Relaxed structures from a DFT study of OH on Te's site in free-standing monolayer 2H-MoTe2

They can include metastable forms and reference structures, such as a clean host or a free molecule. Learned potentials proposed many of the starting structures, and made any amorphous part.

A slab (HMo36OTe71, charge -1), relaxed in HSE06:
109
Lattice="21.0747 0 0 -10.5374 18.2512 0 0 0 20" pbc="T T F"
Te 0 1.868 7.951
Te 0 8.281 8.194
Te 3.469 2.015 8.287
Te 17.606 2.015 8.287
Te 5.228 5.058 8.327
Te 15.847 5.058 8.327
Te 10.537 14.126 8.327
Te -8.773 17.153 8.276
Te -5.269 17.225 8.32
Te 5.269 17.225 8.32
Te 8.773 17.153 8.276
Te 6.989 2.037 8.373
Te 10.537 2.04 8.372
Te 14.086 2.037 8.373
Te -1.659 5.03 8.399
Te 1.659 5.03 8.399
Te 8.768 5.058 8.377
Te 12.307 5.058 8.377
Te -3.456 8.106 8.376
Te 3.456 8.106 8.377
Te 6.994 8.082 8.384
Te 10.537 8.079 8.374
Te 14.081 8.082 8.385
Te -5.254 11.135 8.36
Te 5.254 11.134 8.36
Te 8.771 11.106 8.373
Te 12.303 11.106 8.373
Te -1.757 11.212 8.37
Te 1.757 11.212 8.369
Te -7.015 14.152 8.351
Te -3.511 14.213 8.362
Te 0 14.241 8.354
Te 3.511 14.213 8.362
Te 7.015 14.152 8.351
Te -1.76 17.26 8.367
Te 1.76 17.261 8.367
H 0 3.752 9.947
Mo 0 0.036 9.97
Mo -1.523 2.759 10.014
Mo 1.523 2.758 10.014
Mo 5.178 3.046 10.122
Mo 15.897 3.047 10.122
Mo 3.495 6.029 10.119
Mo 17.579 6.03 10.119
Mo 0.001 6.456 10.091
Mo -1.674 9.176 10.137
Mo 1.673 9.177 10.137
Mo 7.015 12.137 10.15
Mo 10.537 12.131 10.145
Mo -5.285 15.221 10.132
Mo 5.285 15.221 10.132
Mo 8.801 15.167 10.107
Mo 12.274 15.167 10.107
Mo -7.056 18.231 10.074
Mo -3.55 18.248 10.138
Mo 3.549 18.247 10.138
Mo 7.056 18.232 10.074
Mo 10.537 0.021 10.156
Mo 8.765 3.036 10.158
Mo 12.309 3.036 10.158
Mo 6.981 6.037 10.153
Mo 14.093 6.037 10.153
Mo 10.537 6.064 10.165
Mo -5.233 9.121 10.153
Mo 5.233 9.12 10.152
Mo 8.776 9.084 10.161
Mo 12.298 9.084 10.161
Mo 14.06 12.137 10.15
Mo -3.532 12.194 10.152
Mo 0 12.239 10.151
Mo 3.532 12.194 10.152
Mo -1.755 15.236 10.151
Mo 1.755 15.236 10.151
O 0 1.785 10.985
Te -1.613 4.941 11.762
Te 1.613 4.94 11.762
Te -8.848 17.262 11.838
Te 8.848 17.262 11.838
Te 3.348 1.997 11.877
Te 6.95 2.034 11.91
Te 10.537 2.037 11.945
Te 14.125 2.034 11.909
Te 17.727 1.997 11.877
Te 5.192 5.041 11.942
Te 15.882 5.041 11.942
Te 8.756 5.055 11.944
Te 12.319 5.055 11.944
Te -3.439 8.075 11.9
Te 3.439 8.075 11.899
Te 6.984 8.078 11.93
Te 14.091 8.078 11.93
Te -5.255 11.138 11.946
Te 5.255 11.138 11.946
Te 8.775 11.122 11.935
Te 12.3 11.122 11.935
Te -1.755 11.197 11.925
Te 1.755 11.197 11.925
Te -7.041 14.191 11.913
Te -3.528 14.224 11.93
Te 0 14.24 11.949
Te 3.528 14.224 11.929
Te 7.041 14.191 11.913
Te 10.537 14.17 11.917
Te -5.327 17.251 11.909
Te -1.777 17.264 11.931
Te 1.777 17.264 11.932
Te 5.327 17.252 11.909
Te 10.537 8.083 11.954
Te 0 8.222 12.049

A slab (HMo36OTe71, charge -1), relaxed in HSE06:
109
Lattice="21.0747 0 0 -10.5374 18.2512 0 0 0 20" pbc="T T F"
Te 0.02 2.015 7.779
Te 7.023 2.03 8.237
Te 10.54 2.027 8.243
Te 14.058 2.033 8.232
Te 3.483 2.069 8.22
Te 17.609 2.082 8.23
Te -1.781 5.001 8.23
Te 1.781 5.011 8.213
Te 5.287 5.073 8.212
Te 15.789 5.078 8.212
Te -3.513 8.1 8.232
Te 0.002 8.092 8.196
Te 3.517 8.095 8.239
Te -5.268 11.15 8.243
Te -1.754 11.141 8.246
Te 1.762 11.142 8.243
Te 5.276 11.148 8.243
Te -7.029 14.195 8.237
Te -3.514 14.193 8.244
Te 0.005 14.191 8.232
Te 3.524 14.194 8.243
Te 7.041 14.198 8.239
Te 10.543 14.176 8.212
Te -8.832 17.241 8.22
Te -5.272 17.238 8.196
Te -1.756 17.238 8.244
Te 1.767 17.24 8.246
Te 5.286 17.244 8.196
Te 8.843 17.244 8.213
Te 8.786 5.066 8.261
Te 12.293 5.066 8.262
Te 7.029 8.109 8.261
Te 10.54 8.109 8.256
Te 14.052 8.113 8.262
Te 8.785 11.15 8.261
Te 12.298 11.15 8.261
Mo 0.003 0.324 9.882
Mo -1.426 2.85 9.881
Mo 1.476 2.875 9.882
Mo 3.506 0.003 9.961
Mo 10.54 0.006 10.028
Mo 14.089 0 10.013
Mo 17.586 0.003 9.959
Mo 8.782 3.026 10.035
Mo 12.298 3.023 10.035
Mo 5.279 3.083 10.009
Mo 15.789 3.093 10.009
Mo 0.008 6.06 9.959
Mo 3.557 6.054 10.008
Mo 7.015 6.072 10.038
Mo 10.538 6.086 10.046
Mo 14.062 6.076 10.039
Mo 17.509 6.071 10.009
Mo -5.251 9.129 10.035
Mo -1.738 9.09 10.014
Mo 1.741 9.094 10.013
Mo 5.261 9.125 10.035
Mo 8.788 9.12 10.046
Mo 12.291 9.123 10.046
Mo -7.012 12.173 10.035
Mo -3.517 12.16 10.028
Mo 0.006 12.167 10.022
Mo 3.525 12.159 10.027
Mo 7.021 12.173 10.034
Mo 10.542 12.181 10.038
Mo -5.278 15.235 10.015
Mo -1.748 15.203 10.023
Mo 1.759 15.203 10.022
Mo 5.287 15.237 10.013
Mo 8.829 15.184 10.008
Mo 12.261 15.179 10.009
Mo -3.54 18.246 10.015
O 0.023 2.014 11.247
Te 3.383 2.048 11.707
Te 17.707 2.058 11.698
Te -1.711 4.928 11.699
Te 1.712 4.936 11.714
Te -8.864 17.338 11.708
Te 8.873 17.341 11.714
Te 6.994 2.021 11.806
Te 10.54 2.019 11.825
Te 14.087 2.022 11.809
Te 5.261 5.059 11.832
Te 8.777 5.057 11.822
Te 12.301 5.057 11.82
Te 15.815 5.064 11.833
Te 0.002 8.04 11.793
Te -3.49 8.08 11.81
Te 3.494 8.075 11.801
Te 7.017 8.106 11.821
Te 10.54 8.109 11.838
Te 14.063 8.11 11.82
Te -1.748 11.129 11.797
Te 1.757 11.131 11.799
Te -5.261 11.154 11.825
Te 5.269 11.152 11.823
Te 8.781 11.161 11.821
Te 12.301 11.162 11.822
Te -7.035 14.225 11.805
Te -3.521 14.204 11.8
Te 0.006 14.191 11.812
Te 3.532 14.205 11.799
Te 7.047 14.228 11.801
Te 10.542 14.207 11.832
Te -1.769 17.239 11.8
Te 1.781 17.241 11.797
Te -5.317 17.264 11.796
Te 5.331 17.269 11.793
H 0.026 2.015 12.221

A slab (HMo36OTe71, charge -2, net moment 1 μB), relaxed in HSE06:
109
Lattice="21.0747 0 0 -10.5374 18.2512 0 0 0 20" pbc="T T F"
Te -0.004 1.828 7.947
Te -0.003 8.217 8.306
Te -8.765 17.156 8.323
Te 8.757 17.157 8.323
Te 3.53 2.038 8.377
Te 7.055 2.012 8.385
Te 10.535 2.027 8.439
Te 14.015 2.012 8.387
Te 17.537 2.037 8.375
Te 5.262 5.068 8.43
Te 8.773 5.059 8.449
Te 12.295 5.06 8.45
Te 15.805 5.067 8.429
Te -3.503 8.158 8.391
Te 3.495 8.161 8.386
Te 8.773 11.129 8.437
Te 12.295 11.129 8.438
Te -5.271 11.162 8.426
Te -1.764 11.187 8.437
Te 1.757 11.187 8.436
Te 5.264 11.163 8.426
Te 10.533 14.146 8.393
Te -7.015 14.17 8.412
Te -3.509 14.203 8.417
Te -0.003 14.214 8.416
Te 3.502 14.204 8.417
Te 7.008 14.17 8.412
Te -5.253 17.226 8.381
Te -1.755 17.239 8.429
Te 1.748 17.239 8.428
Te 5.247 17.227 8.382
Te -1.762 5.016 8.453
Te 1.761 5.014 8.453
Te 7.003 8.11 8.454
Te 10.533 8.092 8.454
Te 14.064 8.11 8.453
Mo -0.005 0.018 10.018
Mo -1.484 2.697 10.037
Mo 1.473 2.698 10.037
H -0.006 3.741 9.95
Mo 0.002 6.322 10.143
Mo -7.047 18.212 10.123
Mo 7.041 18.215 10.124
Mo 7.01 0.004 10.197
Mo 10.534 0 10.218
Mo 14.057 0.003 10.197
Mo 5.341 3.003 10.188
Mo 8.768 3.014 10.224
Mo 12.3 3.015 10.224
Mo 15.731 3.005 10.188
Mo 7.017 6.077 10.224
Mo 10.533 6.063 10.235
Mo 14.052 6.077 10.225
Mo -3.548 6.181 10.192
Mo 3.539 6.191 10.191
Mo -1.733 9.142 10.199
Mo 1.728 9.143 10.199
Mo 8.773 9.117 10.231
Mo 12.295 9.116 10.231
Mo -5.241 9.155 10.221
Mo 5.231 9.155 10.22
Mo -3.533 12.193 10.215
Mo -0.004 12.209 10.212
Mo 3.525 12.194 10.214
Mo 7.02 12.164 10.215
Mo 10.533 12.153 10.211
Mo 14.048 12.164 10.215
Mo -5.269 15.218 10.192
Mo -1.758 15.212 10.211
Mo 1.751 15.213 10.211
Mo 5.262 15.217 10.192
Mo 8.79 15.185 10.167
Mo 12.277 15.185 10.167
O -0.006 1.74 11.078
Te -1.699 4.914 11.797
Te 1.699 4.913 11.795
Te 3.395 2.02 11.875
Te 17.673 2.021 11.878
Te -8.846 17.279 11.894
Te 8.838 17.279 11.895
Te 7.014 2.002 12.023
Te 10.535 2.02 12.008
Te 14.056 2.003 12.021
Te 5.228 5.045 11.975
Te 15.839 5.044 11.978
Te 8.762 5.051 12.01
Te 12.306 5.052 12.01
Te -3.481 8.133 12.02
Te 3.473 8.136 12.023
Te 6.991 8.108 12
Te 10.533 8.096 12.014
Te 14.075 8.108 12.001
Te -5.27 11.17 12.011
Te -1.76 11.173 11.982
Te 1.753 11.173 11.982
Te 5.263 11.17 12.01
Te 8.776 11.151 12.005
Te 12.292 11.151 12.005
Te -7.041 14.216 11.974
Te -3.527 14.218 11.996
Te -0.003 14.215 12.007
Te 3.52 14.219 11.996
Te 7.034 14.216 11.975
Te 10.533 14.198 11.975
Te -1.775 17.242 11.99
Te 1.768 17.242 11.991
Te -5.319 17.257 11.959
Te 5.312 17.258 11.958
Te -0.003 8.155 12.053

A slab (HMo36OTe71, charge +1), relaxed in rev-vdW-DF2:
109
Lattice="21.2289 0 0 -10.6145 18.3848 0 0 0 20" pbc="T T F"
Te 0 2.043 8.002
Te 3.534 2.064 8.209
Te 17.694 2.063 8.209
Te -1.785 5.094 8.21
Te 1.785 5.093 8.21
Te 0 8.17 8.239
Te -8.864 17.357 8.21
Te -5.308 17.364 8.239
Te 5.308 17.364 8.237
Te 8.865 17.357 8.208
Te 7.074 2.052 8.262
Te 10.614 2.05 8.273
Te 14.155 2.053 8.261
Te 5.316 5.112 8.254
Te 8.848 5.112 8.276
Te 12.381 5.112 8.276
Te 15.913 5.112 8.254
Te -3.545 8.164 8.262
Te 3.545 8.164 8.261
Te 7.082 8.172 8.276
Te 10.615 8.171 8.281
Te 14.148 8.172 8.276
Te -5.313 11.232 8.274
Te -1.773 11.231 8.266
Te 1.773 11.231 8.266
Te 5.314 11.232 8.273
Te 8.849 11.231 8.275
Te 12.382 11.231 8.276
Te -7.085 14.297 8.261
Te -3.543 14.298 8.266
Te 0 14.299 8.266
Te 3.543 14.298 8.265
Te 7.086 14.297 8.261
Te 10.616 14.29 8.253
Te -1.77 17.368 8.265
Te 1.77 17.368 8.265
Mo 3.504 0.021 10.013
Mo 17.725 0.02 10.012
Mo 0 0.118 9.954
Mo -1.667 3.005 9.954
Mo 1.667 3.004 9.955
Mo 0 6.088 10.013
Mo 7.058 0.007 10.065
Mo 10.614 0.005 10.077
Mo 14.171 0.008 10.064
Mo 5.277 3.069 10.058
Mo 8.837 3.069 10.082
Mo 12.392 3.068 10.082
Mo 15.951 3.069 10.058
Mo 3.528 6.1 10.058
Mo 7.072 6.125 10.084
Mo 10.614 6.13 10.092
Mo 14.158 6.126 10.084
Mo 17.701 6.1 10.059
Mo -1.766 9.172 10.065
Mo 1.767 9.172 10.065
Mo 5.306 9.183 10.082
Mo 8.847 9.193 10.092
Mo 12.383 9.192 10.092
Mo 15.923 9.183 10.083
Mo -3.542 12.254 10.078
Mo 0 12.251 10.074
Mo 3.543 12.254 10.077
Mo 7.085 12.262 10.082
Mo 10.615 12.263 10.084
Mo 14.145 12.263 10.083
Mo -5.323 15.333 10.065
Mo -1.773 15.324 10.074
Mo 1.774 15.323 10.073
Mo 5.323 15.333 10.064
Mo 8.865 15.345 10.057
Mo 12.365 15.344 10.058
O -0.001 2.043 11.021
Te 3.44 2.052 11.819
Te 17.789 2.051 11.818
Te -1.727 5.017 11.819
Te 1.728 5.017 11.819
Te -8.902 17.445 11.818
Te 8.902 17.445 11.818
Te 7.046 2.046 11.877
Te 10.614 2.045 11.89
Te 14.183 2.046 11.877
Te 5.291 5.097 11.883
Te 8.84 5.105 11.899
Te 12.389 5.105 11.899
Te 15.939 5.097 11.883
Te -3.525 8.143 11.878
Te 0.001 8.119 11.857
Te 3.526 8.143 11.878
Te 7.072 8.168 11.899
Te 10.615 8.171 11.905
Te 14.158 8.167 11.899
Te -5.308 11.235 11.891
Te -1.768 11.22 11.88
Te 1.769 11.22 11.879
Te 5.309 11.235 11.89
Te 8.847 11.242 11.899
Te 12.383 11.242 11.899
Te -7.094 14.325 11.878
Te -3.551 14.308 11.879
Te 0.001 14.299 11.881
Te 3.552 14.308 11.879
Te 7.095 14.325 11.876
Te 10.615 14.32 11.882
Te -5.352 17.39 11.857
Te -1.782 17.371 11.88
Te 1.783 17.371 11.879
Te 5.352 17.389 11.856
H -0.002 2.042 11.998

A slab (HMo81OTe161, charge +1), relaxed in r2SCAN+rVV10:
244
Lattice="31.8562 0 0 -15.9281 27.5883 0 0 0 20" pbc="T T F"
Te 0 2.044 8.017
Te 3.536 2.066 8.229
Te 28.321 2.065 8.229
Te -1.787 5.095 8.228
Te 1.787 5.095 8.229
Te -14.179 26.559 8.229
Te 14.179 26.559 8.228
Te 14.158 2.049 8.339
Te 17.698 2.049 8.339
Te 7.077 2.054 8.294
Te 10.618 2.05 8.325
Te 21.238 2.05 8.325
Te 24.779 2.053 8.294
Te 5.32 5.115 8.283
Te 8.856 5.115 8.319
Te 12.392 5.114 8.339
Te 15.928 5.113 8.345
Te 19.465 5.114 8.339
Te 23.001 5.115 8.319
Te 26.536 5.115 8.282
Te -3.547 8.167 8.294
Te 0 8.172 8.267
Te 3.547 8.168 8.294
Te 7.088 8.177 8.319
Te 10.624 8.178 8.339
Te 14.16 8.177 8.349
Te 17.696 8.177 8.349
Te 21.232 8.178 8.339
Te 24.768 8.177 8.319
Te -5.315 11.236 8.324
Te -1.773 11.236 8.31
Te 1.773 11.236 8.31
Te 5.315 11.236 8.325
Te 8.855 11.24 8.339
Te 12.392 11.24 8.349
Te 19.464 11.24 8.349
Te 23.002 11.24 8.338
Te -7.083 14.302 8.339
Te -3.543 14.302 8.331
Te 0 14.303 8.326
Te 3.543 14.302 8.331
Te 7.083 14.302 8.339
Te 10.622 14.303 8.345
Te 14.16 14.302 8.349
Te 17.697 14.302 8.349
Te 21.234 14.303 8.345
Te -8.853 17.368 8.339
Te -5.313 17.368 8.337
Te -1.771 17.369 8.336
Te 1.771 17.369 8.336
Te 5.313 17.368 8.338
Te 8.853 17.368 8.339
Te 12.391 17.365 8.339
Te 15.928 17.364 8.339
Te 19.465 17.365 8.338
Te -10.625 20.433 8.325
Te -7.083 20.435 8.331
Te -3.542 20.435 8.336
Te 0 20.436 8.338
Te 3.542 20.435 8.336
Te 7.084 20.435 8.331
Te 10.625 20.433 8.325
Te 14.16 20.427 8.319
Te 17.696 20.427 8.319
Te -12.398 23.498 8.294
Te -8.854 23.5 8.31
Te -5.312 23.503 8.326
Te -1.77 23.503 8.336
Te 1.771 23.503 8.336
Te 5.312 23.502 8.326
Te 8.854 23.5 8.31
Te 12.398 23.498 8.294
Te 15.928 23.488 8.283
Te -10.62 26.568 8.267
Te -7.081 26.571 8.31
Te -3.541 26.571 8.331
Te 0 26.571 8.338
Te 3.541 26.571 8.331
Te 7.081 26.571 8.31
Te 10.621 26.568 8.267
Te 15.928 11.24 8.353
Mo 3.498 0.024 10.019
Mo 28.359 0.024 10.019
Mo 0 0.12 9.954
Mo -1.666 3.006 9.954
Mo 1.666 3.006 9.954
Mo 0 6.082 10.019
Mo 7.052 0.011 10.083
Mo 10.605 0.006 10.116
Mo 14.154 0.004 10.13
Mo 17.703 0.004 10.13
Mo 21.251 0.006 10.116
Mo 24.805 0.011 10.083
Mo 5.272 3.069 10.068
Mo 8.83 3.069 10.108
Mo 12.381 3.069 10.129
Mo 15.928 3.068 10.136
Mo 19.476 3.069 10.129
Mo 23.026 3.069 10.108
Mo 26.584 3.069 10.067
Mo 3.525 6.097 10.068
Mo 7.069 6.125 10.104
Mo 10.613 6.13 10.129
Mo 14.156 6.132 10.14
Mo 17.7 6.132 10.14
Mo 21.243 6.13 10.128
Mo 24.788 6.125 10.104
Mo 28.332 6.097 10.067
Mo -1.765 9.167 10.083
Mo 1.766 9.167 10.083
Mo 5.303 9.178 10.108
Mo 8.846 9.191 10.129
Mo 12.387 9.195 10.142
Mo 15.928 9.196 10.147
Mo 19.469 9.195 10.142
Mo 23.01 9.191 10.128
Mo 26.553 9.178 10.107
Mo -3.538 12.247 10.115
Mo 0 12.244 10.108
Mo 3.538 12.247 10.116
Mo 7.078 12.253 10.129
Mo 10.618 12.259 10.141
Mo 14.158 12.262 10.147
Mo 17.698 12.261 10.147
Mo 21.238 12.259 10.14
Mo 24.778 12.253 10.129
Mo -8.851 15.326 10.136
Mo -5.31 15.321 10.13
Mo -1.77 15.317 10.125
Mo 1.77 15.317 10.125
Mo 5.31 15.321 10.13
Mo 8.851 15.326 10.136
Mo 12.39 15.328 10.141
Mo 15.928 15.329 10.142
Mo 19.466 15.328 10.14
Mo -7.085 18.394 10.13
Mo -3.543 18.39 10.13
Mo 0 18.389 10.13
Mo 3.543 18.391 10.131
Mo 7.085 18.394 10.13
Mo 10.626 18.398 10.129
Mo 14.161 18.397 10.129
Mo 17.695 18.397 10.129
Mo 21.231 18.398 10.129
Mo -8.861 21.466 10.115
Mo -5.318 21.462 10.125
Mo -1.773 21.459 10.13
Mo 1.773 21.459 10.13
Mo 5.318 21.462 10.125
Mo 8.861 21.466 10.116
Mo 12.401 21.472 10.108
Mo 15.928 21.47 10.104
Mo 19.455 21.472 10.108
Mo -10.642 24.541 10.083
Mo -7.094 24.532 10.108
Mo -3.548 24.528 10.125
Mo 0 24.527 10.131
Mo 3.548 24.528 10.125
Mo 7.094 24.532 10.108
Mo 10.642 24.541 10.083
Mo 14.18 24.553 10.068
Mo 17.676 24.553 10.068
O 0 2.044 11.017
Te 3.431 2.053 11.809
Te 28.426 2.053 11.808
Te -1.723 5.01 11.808
Te 1.723 5.01 11.808
Te -14.221 26.656 11.808
Te 14.221 26.656 11.808
Te 7.034 2.048 11.879
Te 10.596 2.047 11.911
Te 14.151 2.045 11.926
Te 17.705 2.045 11.926
Te 21.26 2.047 11.911
Te 24.823 2.048 11.879
Te 5.283 5.094 11.879
Te 8.831 5.104 11.91
Te 12.38 5.107 11.928
Te 15.928 5.108 11.934
Te 19.477 5.107 11.928
Te 23.025 5.104 11.909
Te 26.573 5.094 11.879
Te -3.521 8.133 11.879
Te 0 8.107 11.854
Te 3.521 8.133 11.879
Te 7.066 8.161 11.91
Te 10.611 8.17 11.929
Te 14.156 8.172 11.938
Te 17.701 8.172 11.938
Te 21.246 8.17 11.929
Te 24.79 8.161 11.909
Te -5.301 11.219 11.911
Te -1.765 11.204 11.894
Te 1.765 11.204 11.894
Te 5.301 11.219 11.911
Te 8.843 11.233 11.928
Te 12.386 11.238 11.938
Te 15.928 11.24 11.942
Te 19.471 11.238 11.938
Te 23.013 11.233 11.928
Te -7.077 14.298 11.926
Te -3.537 14.289 11.917
Te 0 14.284 11.912
Te 3.537 14.289 11.917
Te 7.077 14.298 11.926
Te 10.618 14.306 11.934
Te 14.158 14.308 11.938
Te 17.698 14.308 11.938
Te 21.239 14.306 11.934
Te -8.854 17.376 11.926
Te -5.313 17.368 11.924
Te -1.771 17.363 11.922
Te 1.771 17.363 11.922
Te 5.313 17.368 11.924
Te 8.854 17.376 11.926
Te 12.392 17.379 11.928
Te 15.928 17.38 11.929
Te 19.465 17.379 11.928
Te -7.092 20.446 11.917
Te -3.547 20.439 11.922
Te 0 20.436 11.923
Te 3.547 20.439 11.922
Te 7.092 20.446 11.917
Te -10.633 20.454 11.911
Te 10.633 20.454 11.911
Te 14.163 20.454 11.91
Te 17.693 20.454 11.909
Te -12.415 23.538 11.879
Te -8.877 23.523 11.894
Te -5.327 23.512 11.912
Te -1.776 23.506 11.922
Te 1.776 23.506 11.922
Te 5.328 23.512 11.912
Te 8.877 23.524 11.894
Te 12.415 23.538 11.879
Te 15.928 23.532 11.879
Te -10.677 26.6 11.854
Te -7.113 26.58 11.894
Te -3.555 26.573 11.917
Te 0 26.571 11.924
Te 3.555 26.573 11.917
Te 7.113 26.58 11.894
Te 10.677 26.6 11.854
H 0 2.043 11.983

A slab (HMo36OTe71, net moment 1 μB), relaxed in rev-vdW-DF2:
109
Lattice="21.2289 0 0 -10.6145 18.3848 0 0 0 20" pbc="T T F"
Te 0.004 2.04 7.9
Te 7.076 2.046 8.232
Te 10.618 2.045 8.243
Te 14.161 2.046 8.232
Te 3.528 2.067 8.188
Te 17.709 2.068 8.189
Te -1.781 5.078 8.188
Te 1.79 5.078 8.188
Te 5.321 5.109 8.215
Te 15.916 5.11 8.215
Te -3.537 8.161 8.232
Te 0.004 8.166 8.2
Te 3.546 8.161 8.232
Te -5.308 11.23 8.244
Te -1.768 11.229 8.237
Te 1.776 11.229 8.238
Te 5.316 11.23 8.244
Te -7.08 14.297 8.232
Te -3.538 14.295 8.237
Te 0.004 14.296 8.234
Te 3.546 14.295 8.237
Te 7.088 14.297 8.232
Te 10.619 14.285 8.215
Te -8.872 17.36 8.188
Te -5.305 17.361 8.2
Te -1.766 17.364 8.237
Te 1.774 17.364 8.237
Te 5.313 17.362 8.2
Te 8.88 17.36 8.188
Te 8.851 5.106 8.251
Te 12.386 5.106 8.251
Te 7.083 8.168 8.251
Te 10.619 8.168 8.253
Te 14.154 8.168 8.251
Te 8.851 11.23 8.25
Te 12.386 11.23 8.251
Mo 0.005 0.197 9.907
Mo -1.592 2.963 9.907
Mo 1.601 2.961 9.907
Mo 3.519 0.011 9.977
Mo 7.058 -0.001 10.034
Mo 10.618 0.002 10.048
Mo 14.179 -0.001 10.033
Mo 17.719 0.01 9.977
Mo 5.292 3.08 10.024
Mo 15.943 3.081 10.024
Mo 0.004 6.099 9.978
Mo 3.55 6.1 10.023
Mo 17.687 6.099 10.024
Mo -1.755 9.17 10.034
Mo 1.764 9.169 10.034
Mo -3.539 12.251 10.048
Mo 0.004 12.252 10.044
Mo 3.547 12.251 10.048
Mo -5.316 15.336 10.033
Mo -1.767 15.319 10.044
Mo 1.775 15.319 10.044
Mo 5.324 15.336 10.033
Mo 8.876 15.324 10.023
Mo 12.362 15.325 10.023
Mo 8.842 3.058 10.053
Mo 12.395 3.058 10.053
Mo 7.07 6.119 10.054
Mo 10.619 6.126 10.063
Mo 14.166 6.119 10.054
Mo -5.297 9.184 10.053
Mo 5.305 9.184 10.053
Mo 8.851 9.189 10.063
Mo 12.387 9.189 10.063
Mo -7.074 12.262 10.053
Mo 7.082 12.261 10.053
Mo 10.619 12.265 10.054
O 0.005 2.041 11.11
Te 7.044 2.04 11.844
Te 14.193 2.04 11.845
Te 3.422 2.051 11.772
Te 17.815 2.052 11.771
Te -1.715 4.995 11.772
Te 1.724 4.994 11.771
Te -3.516 8.137 11.844
Te 0.004 8.111 11.829
Te 3.524 8.136 11.845
Te -1.763 11.216 11.847
Te 1.771 11.216 11.847
Te -7.091 14.328 11.844
Te -3.547 14.306 11.847
Te 3.556 14.306 11.847
Te 7.099 14.328 11.844
Te -5.353 17.389 11.829
Te -1.78 17.367 11.847
Te 1.788 17.367 11.847
Te 5.361 17.389 11.829
Te -8.911 17.459 11.772
Te 8.92 17.458 11.771
Te 10.618 2.039 11.862
Te 5.292 5.092 11.858
Te 8.841 5.099 11.866
Te 12.396 5.099 11.866
Te 15.945 5.093 11.858
Te 7.072 8.164 11.866
Te 10.619 8.168 11.876
Te 14.165 8.164 11.866
Te -5.303 11.233 11.862
Te 5.311 11.233 11.861
Te 8.849 11.242 11.866
Te 12.388 11.242 11.866
Te 0.004 14.296 11.853
Te 10.619 14.319 11.858
H 0.005 2.042 12.1
